Relaxed structures from a DFT study of P on In's site in In2O3 (Ia-3)

They can include metastable forms and reference structures, such as a clean host or a free molecule. Learned potentials proposed many of the starting structures, and made any amorphous part.

A periodic cell (In63O96P, charge +2), relaxed in HSE06:
160
Lattice="-10.1395 0 10.1395 -10.1395 0 -10.1395 0 -10.1395 -10.1395" pbc="T T T"
In -10.437 -10.079 -17.692
O -8.907 -9.013 -16.722
O -11.718 -8.917 -16.273
In -10.12 -7.579 -15.517
In -7.606 -9.804 -15.209
O -13.666 -8.939 -14.07
O -9.047 -8.574 -13.982
O -11.266 -6.621 -13.994
O -6.304 -9.013 -13.696
In -14.877 -10.136 -12.666
In -4.774 -10.079 -12.726
In -12.676 -7.6 -12.659
In -7.621 -7.59 -12.684
In -10.481 -5.069 -12.673
O -11.326 -9.027 -11.701
O -8.969 -6.184 -11.694
O -4.194 -8.431 -11.584
O -14.091 -8.578 -11.328
O -6.245 -6.576 -11.349
O -11.267 -3.474 -11.336
O -8.539 -8.942 -11.225
O -11.715 -6.242 -11.246
In -10.139 -7.605 -10.477
In -12.675 -9.809 -10.139
In -7.609 -5.409 -10.139
In -12.675 -4.705 -10.139
In -5.053 -7.591 -9.922
In -15.211 -7.605 -9.802
In -10.089 -2.572 -9.821
O -3.465 -9.463 -9.176
O -11.817 -1.062 -9.231
O -16.811 -8.942 -9.054
O -6.444 -8.966 -9.028
O -11.26 -8.578 -8.951
O -3.497 -6.387 -9.033
O -13.636 -6.242 -9.033
O -8.567 -3.89 -9.013
O -9.007 -6.65 -8.931
O -14.083 -3.474 -8.943
O -0.877 -8.431 -8.694
O -14.025 -9.026 -8.577
O -16.382 -6.184 -8.585
O -6.239 -6.211 -8.596
O -11.325 -3.862 -8.575
O -9.019 -1.137 -8.58
In -10.473 -10.136 -7.613
In -17.73 -7.59 -7.595
In -12.675 -7.6 -7.62
In -7.564 -7.6 -7.6
In -2.398 -7.543 -7.604
In -14.87 -5.069 -7.606
In -9.791 -5.071 -7.598
In -4.734 -5.105 -7.59
In -12.696 -2.534 -7.58
In -7.604 -2.54 -7.59
O -14.004 -1.049 -6.681
O -8.91 -9.021 -6.638
O -11.331 -6.167 -6.637
O -1.164 -6.123 -6.583
O -6.268 -3.971 -6.631
O -16.404 -3.949 -6.64
O -16.304 -8.574 -6.296
O -6.133 -8.6 -6.291
O -3.917 -6.686 -6.295
O -14.084 -6.621 -6.284
O -9.035 -3.501 -6.266
O -11.266 -1.535 -6.335
O -11.685 -8.939 -6.209
O -18.703 -6.26 -6.175
O -8.571 -6.275 -6.178
O -3.516 -3.889 -6.171
O -13.652 -3.847 -6.184
O -6.633 -1.203 -6.183
In -10.145 -7.609 -5.415
In -15.22 -2.535 -5.408
In -5.067 -2.537 -5.401
In -7.606 -9.798 -5.07
In -12.677 -5.406 -5.086
In -2.534 -5.406 -5.053
In -17.745 -4.721 -5.07
In -7.606 -4.731 -5.07
In -12.678 -0.319 -5.051
In -15.231 -7.578 -4.762
In -5.066 -7.609 -4.724
In -10.145 -2.537 -4.738
O -13.633 -8.917 -4.006
O -16.787 -6.26 -3.964
O -6.64 -6.275 -3.961
O -11.695 -3.889 -3.968
O -1.559 -3.847 -3.955
O -8.579 -1.202 -3.956
O -16.327 -3.496 -3.876
O -6.176 -3.501 -3.873
O -14.091 -1.562 -3.894
O -9.079 -8.6 -3.848
O -11.295 -6.686 -3.844
O -3.945 -1.535 -3.804
O -14.047 -6.123 -3.556
O -6.301 -9.021 -3.501
O -3.88 -6.167 -3.502
O -8.943 -3.971 -3.508
O -19.086 -3.949 -3.499
O -11.334 -1.133 -3.523
In -2.516 -2.534 -2.559
In -7.647 -7.6 -2.539
In -12.813 -7.543 -2.535
In -15.574 -5.052 -2.542
In -10.477 -5.105 -2.549
In -5.42 -5.071 -2.541
In -12.678 -2.558 -2.541
In -17.722 -2.538 -2.539
In -7.607 -2.54 -2.549
In -9.797 -0.003 -2.531
O -14.006 -3.984 -1.555
O -3.887 -3.862 -1.564
O -16.416 -1.089 -1.553
O -6.192 -1.137 -1.559
O -8.972 -6.211 -1.543
O -6.205 -6.65 -1.208
O -11.253 -3.565 -1.201
O -19.139 -1.588 -1.194
O -9.005 -1.568 -1.201
O -8.767 -8.966 -1.111
O -11.715 -6.387 -1.106
O -6.644 -3.89 -1.126
O -16.774 -3.849 -1.104
O -13.645 -1.215 -1.12
O -11.746 -9.463 -0.963
O -3.394 -1.062 -0.908
In -5.122 -2.572 -0.318
In -15.208 -2.542 -0.328
In -10.158 -7.591 -0.217
In -7.602 -5.409 0
In -12.675 -4.765 0
In -17.767 -0.341 0.008
In -7.584 -0.342 -0.007
P -2.536 -0.094 0
In -10.143 -2.542 0.328
O -8.577 -3.849 1.104
O -11.706 -1.215 1.12
O -8.966 -6.576 1.21
O -14.098 -3.565 1.201
O -16.346 -1.568 1.201
O -6.211 -1.588 1.195
O -11.344 -3.984 1.555
O -8.935 -1.089 1.554
In -9.776 -5.052 2.542
In -12.673 -2.558 2.541
In -7.628 -2.538 2.54
In -5.432 -0.065 2.526
In -15.554 -0.003 2.531
O -14.016 -1.133 3.523
O -9.024 -3.496 3.877
O -11.259 -1.562 3.894
O -6.637 -1.205 3.958
In -12.673 -0.319 5.051
In -10.131 -2.535 5.408
O -8.574 -1.205 6.182
O -11.347 -1.049 6.681
In -9.779 -0.065 7.614

A periodic cell (In63O96P, charge +2), relaxed in DD-r2SCAN (23.2% exact exchange):
160
Lattice="-10.079 0 10.079 -10.079 0 -10.079 0 -10.079 -10.079" pbc="T T T"
In -10.374 -10.021 -17.585
O -8.852 -8.959 -16.625
O -11.647 -8.863 -16.173
In -10.06 -7.532 -15.426
In -7.56 -9.744 -15.118
O -13.582 -8.882 -13.988
O -8.995 -8.522 -13.898
O -11.195 -6.58 -13.909
O -6.268 -8.959 -13.61
In -4.746 -10.021 -12.65
In -14.788 -10.073 -12.59
In -12.599 -7.553 -12.584
In -7.575 -7.542 -12.608
In -10.418 -5.035 -12.597
O -11.26 -8.973 -11.632
O -8.912 -6.141 -11.625
O -4.165 -8.387 -11.509
O -14.009 -8.524 -11.261
O -6.202 -6.536 -11.284
O -11.2 -3.448 -11.27
O -8.488 -8.884 -11.155
O -11.644 -6.204 -11.176
In -10.079 -7.557 -10.414
In -12.599 -9.748 -10.078
In -7.562 -5.374 -10.079
In -12.599 -4.676 -10.078
In -5.022 -7.543 -9.861
In -10.028 -2.554 -9.763
In -15.12 -7.557 -9.743
O -11.744 -1.052 -9.176
O -3.446 -9.401 -9.115
O -16.71 -8.884 -9.001
O -6.409 -8.909 -8.977
O -3.474 -6.347 -8.982
O -13.554 -6.204 -8.98
O -8.514 -3.863 -8.961
O -11.19 -8.524 -8.895
O -8.955 -6.609 -8.876
O -13.999 -3.448 -8.887
O -0.876 -8.387 -8.647
O -13.938 -8.973 -8.525
O -6.203 -6.17 -8.545
O -16.286 -6.141 -8.532
O -11.257 -3.839 -8.524
O -8.961 -1.127 -8.528
In -10.41 -10.073 -7.567
In -12.599 -7.553 -7.573
In -7.52 -7.555 -7.557
In -2.391 -7.505 -7.56
In -14.781 -5.035 -7.559
In -9.733 -5.039 -7.554
In -17.623 -7.542 -7.548
In -4.705 -5.074 -7.545
In -12.616 -2.517 -7.533
In -7.558 -2.524 -7.545
O -8.855 -8.969 -6.598
O -11.266 -6.125 -6.598
O -16.307 -3.924 -6.6
O -6.232 -3.949 -6.592
O -13.913 -1.037 -6.641
O -1.161 -6.087 -6.548
O -16.204 -8.522 -6.258
O -6.092 -8.547 -6.256
O -3.896 -6.648 -6.259
O -11.193 -1.527 -6.296
O -11.616 -8.882 -6.168
O -14.003 -6.58 -6.247
O -8.982 -3.479 -6.23
O -18.591 -6.221 -6.135
O -8.518 -6.239 -6.139
O -3.494 -3.864 -6.132
O -13.569 -3.82 -6.143
O -6.593 -1.196 -6.143
In -10.084 -7.561 -5.382
In -15.128 -2.516 -5.375
In -5.036 -2.521 -5.369
In -12.601 -5.374 -5.053
In -7.56 -9.739 -5.039
In -2.518 -5.374 -5.024
In -17.639 -4.69 -5.039
In -7.56 -4.703 -5.039
In -12.6 -0.316 -5.018
In -5.036 -7.561 -4.696
In -15.138 -7.532 -4.731
In -10.083 -2.521 -4.709
O -13.551 -8.863 -3.983
O -16.686 -6.221 -3.943
O -6.601 -6.239 -3.938
O -11.625 -3.864 -3.946
O -1.55 -3.82 -3.935
O -16.227 -3.471 -3.851
O -14.009 -1.551 -3.867
O -8.526 -1.196 -3.935
O -9.027 -8.547 -3.822
O -11.224 -6.648 -3.819
O -6.137 -3.479 -3.848
O -3.926 -1.527 -3.782
O -6.264 -8.969 -3.479
O -13.958 -6.087 -3.53
O -3.854 -6.125 -3.48
O -18.97 -3.924 -3.477
O -8.888 -3.949 -3.485
O -11.267 -1.122 -3.499
In -7.6 -7.555 -2.52
In -12.729 -7.505 -2.517
In -10.414 -5.074 -2.533
In -15.479 -5.02 -2.527
In -5.387 -5.039 -2.524
In -17.618 -2.518 -2.524
In -12.601 -2.541 -2.524
In -7.561 -2.524 -2.532
In -2.503 -2.517 -2.544
In -9.738 -0.002 -2.515
O -3.862 -3.839 -1.554
O -8.916 -6.17 -1.533
O -13.92 -3.961 -1.545
O -16.32 -1.078 -1.544
O -6.158 -1.127 -1.549
O -6.164 -6.609 -1.201
O -11.183 -3.541 -1.194
O -19.031 -1.575 -1.19
O -8.953 -1.556 -1.194
O -8.71 -8.909 -1.101
O -11.645 -6.347 -1.096
O -6.605 -3.863 -1.116
O -16.675 -3.822 -1.095
O -13.563 -1.207 -1.11
O -11.674 -9.401 -0.963
O -3.375 -1.052 -0.901
In -5.091 -2.554 -0.315
In -15.117 -2.525 -0.325
In -10.097 -7.543 -0.216
In -7.557 -5.374 0.002
In -12.599 -4.736 0.001
In -17.661 -0.336 0.007
In -7.538 -0.336 -0.006
P -2.52 -0.089 0.001
In -10.081 -2.525 0.326
O -8.524 -3.822 1.097
O -11.635 -1.207 1.111
O -8.917 -6.537 1.206
O -14.016 -3.541 1.196
O -16.245 -1.556 1.196
O -6.167 -1.575 1.191
O -11.278 -3.96 1.546
O -8.878 -1.078 1.545
In -9.719 -5.02 2.528
In -12.597 -2.541 2.525
In -7.581 -2.518 2.525
In -5.392 -0.057 2.508
In -15.461 -0.002 2.516
O -13.931 -1.122 3.5
O -8.972 -3.471 3.852
O -11.189 -1.551 3.868
O -6.594 -1.195 3.936
In -12.598 -0.316 5.019
In -10.071 -2.516 5.376
O -8.526 -1.195 6.144
O -11.285 -1.037 6.642
In -9.728 -0.057 7.572

A periodic cell (In63O96P, charge +2), relaxed in r2SCAN:
160
Lattice="-10.1569 0 10.1569 -10.1569 0 -10.1569 0 -10.1569 -10.1569" pbc="T T T"
In -10.456 -10.099 -17.722
O -8.922 -9.027 -16.755
O -11.739 -8.935 -16.302
In -10.138 -7.59 -15.547
In -7.618 -9.818 -15.235
O -13.686 -8.953 -14.095
O -9.063 -8.587 -14.008
O -11.284 -6.633 -14.019
O -6.315 -9.027 -13.714
In -14.902 -10.152 -12.688
In -4.78 -10.099 -12.747
In -12.697 -7.612 -12.682
In -7.634 -7.601 -12.706
In -10.5 -5.074 -12.695
O -11.346 -9.041 -11.723
O -8.983 -6.191 -11.716
O -4.2 -8.447 -11.6
O -6.254 -6.587 -11.369
O -11.288 -3.475 -11.356
O -14.116 -8.589 -11.348
O -11.736 -6.252 -11.265
O -8.554 -8.954 -11.244
In -10.157 -7.616 -10.495
In -12.697 -9.824 -10.156
In -7.622 -5.415 -10.158
In -12.697 -4.712 -10.156
In -5.061 -7.6 -9.937
In -15.236 -7.616 -9.818
In -10.108 -2.573 -9.838
O -3.473 -9.471 -9.186
O -11.835 -1.058 -9.246
O -16.84 -8.954 -9.069
O -6.461 -8.977 -9.047
O -11.277 -8.589 -8.965
O -3.501 -6.392 -9.049
O -13.657 -6.252 -9.047
O -8.58 -3.893 -9.029
O -14.106 -3.475 -8.957
O -9.023 -6.661 -8.947
O -0.879 -8.448 -8.713
O -14.047 -9.041 -8.589
O -16.41 -6.191 -8.596
O -6.249 -6.219 -8.611
O -11.343 -3.869 -8.588
O -9.033 -1.137 -8.592
In -10.491 -10.152 -7.625
In -17.759 -7.601 -7.607
In -12.696 -7.612 -7.631
In -7.577 -7.614 -7.616
In -2.411 -7.566 -7.621
In -14.894 -5.074 -7.617
In -9.808 -5.079 -7.612
In -4.741 -5.113 -7.603
In -12.714 -2.536 -7.593
In -7.617 -2.542 -7.603
O -8.925 -9.036 -6.65
O -16.432 -3.953 -6.653
O -14.022 -1.049 -6.692
O -11.351 -6.175 -6.649
O -1.169 -6.136 -6.6
O -6.279 -3.978 -6.645
O -16.331 -8.587 -6.304
O -6.141 -8.613 -6.303
O -3.924 -6.701 -6.306
O -14.11 -6.633 -6.293
O -9.05 -3.506 -6.276
O -11.281 -1.541 -6.342
O -11.707 -8.953 -6.217
O -18.733 -6.268 -6.184
O -8.582 -6.286 -6.189
O -13.673 -3.852 -6.192
O -3.521 -3.896 -6.181
O -6.645 -1.204 -6.192
In -10.161 -7.62 -5.424
In -15.245 -2.535 -5.418
In -5.076 -2.541 -5.411
In -7.618 -9.815 -5.078
In -12.699 -5.416 -5.092
In -2.537 -5.416 -5.064
In -17.775 -4.725 -5.078
In -7.618 -4.739 -5.078
In -12.698 -0.32 -5.057
In -15.255 -7.59 -4.765
In -5.075 -7.62 -4.731
In -10.161 -2.541 -4.745
O -13.654 -8.935 -4.011
O -16.817 -6.268 -3.972
O -6.654 -6.286 -3.967
O -11.716 -3.896 -3.975
O -1.564 -3.852 -3.964
O -8.591 -1.204 -3.964
O -9.096 -8.613 -3.853
O -16.353 -3.497 -3.882
O -6.186 -3.505 -3.879
O -14.116 -1.565 -3.898
O -11.312 -6.701 -3.85
O -3.955 -1.541 -3.813
O -14.067 -6.136 -3.555
O -6.311 -9.036 -3.505
O -3.885 -6.175 -3.507
O -19.118 -3.953 -3.503
O -8.957 -3.978 -3.511
O -11.353 -1.133 -3.524
In -10.495 -5.113 -2.553
In -7.619 -2.543 -2.552
In -2.522 -2.536 -2.562
In -12.825 -7.566 -2.535
In -7.659 -7.614 -2.54
In -15.6 -5.059 -2.546
In -5.428 -5.079 -2.544
In -12.699 -2.562 -2.544
In -17.754 -2.537 -2.544
In -9.812 -0.002 -2.534
O -14.03 -3.989 -1.558
O -3.893 -3.869 -1.567
O -16.445 -1.087 -1.556
O -6.204 -1.137 -1.563
O -8.987 -6.219 -1.544
O -6.213 -6.661 -1.209
O -11.27 -3.567 -1.203
O -19.177 -1.587 -1.197
O -9.02 -1.57 -1.202
O -8.775 -8.977 -1.109
O -11.736 -6.392 -1.106
O -16.805 -3.853 -1.106
O -6.656 -3.893 -1.127
O -13.667 -1.215 -1.12
O -11.763 -9.471 -0.969
O -3.401 -1.058 -0.909
In -5.129 -2.573 -0.318
In -15.234 -2.544 -0.328
In -10.176 -7.6 -0.219
In -7.614 -5.415 0.002
In -12.697 -4.771 0.001
In -17.798 -0.339 0.008
In -7.595 -0.339 -0.007
P -2.54 -0.088 0.001
In -10.159 -2.544 0.329
O -8.588 -3.853 1.107
O -11.727 -1.215 1.121
O -8.982 -6.587 1.214
O -14.123 -3.567 1.204
O -16.373 -1.57 1.204
O -6.216 -1.587 1.199
O -11.363 -3.989 1.559
O -8.949 -1.087 1.558
In -9.794 -5.059 2.548
In -12.694 -2.562 2.545
In -7.639 -2.537 2.545
In -5.431 -0.056 2.525
In -15.581 -0.002 2.536
O -14.04 -1.133 3.526
O -9.04 -3.497 3.884
O -11.277 -1.565 3.9
O -6.646 -1.202 3.964
In -12.695 -0.32 5.059
In -10.148 -2.535 5.42
O -8.59 -1.202 6.195
O -11.371 -1.049 6.693
In -9.805 -0.056 7.633
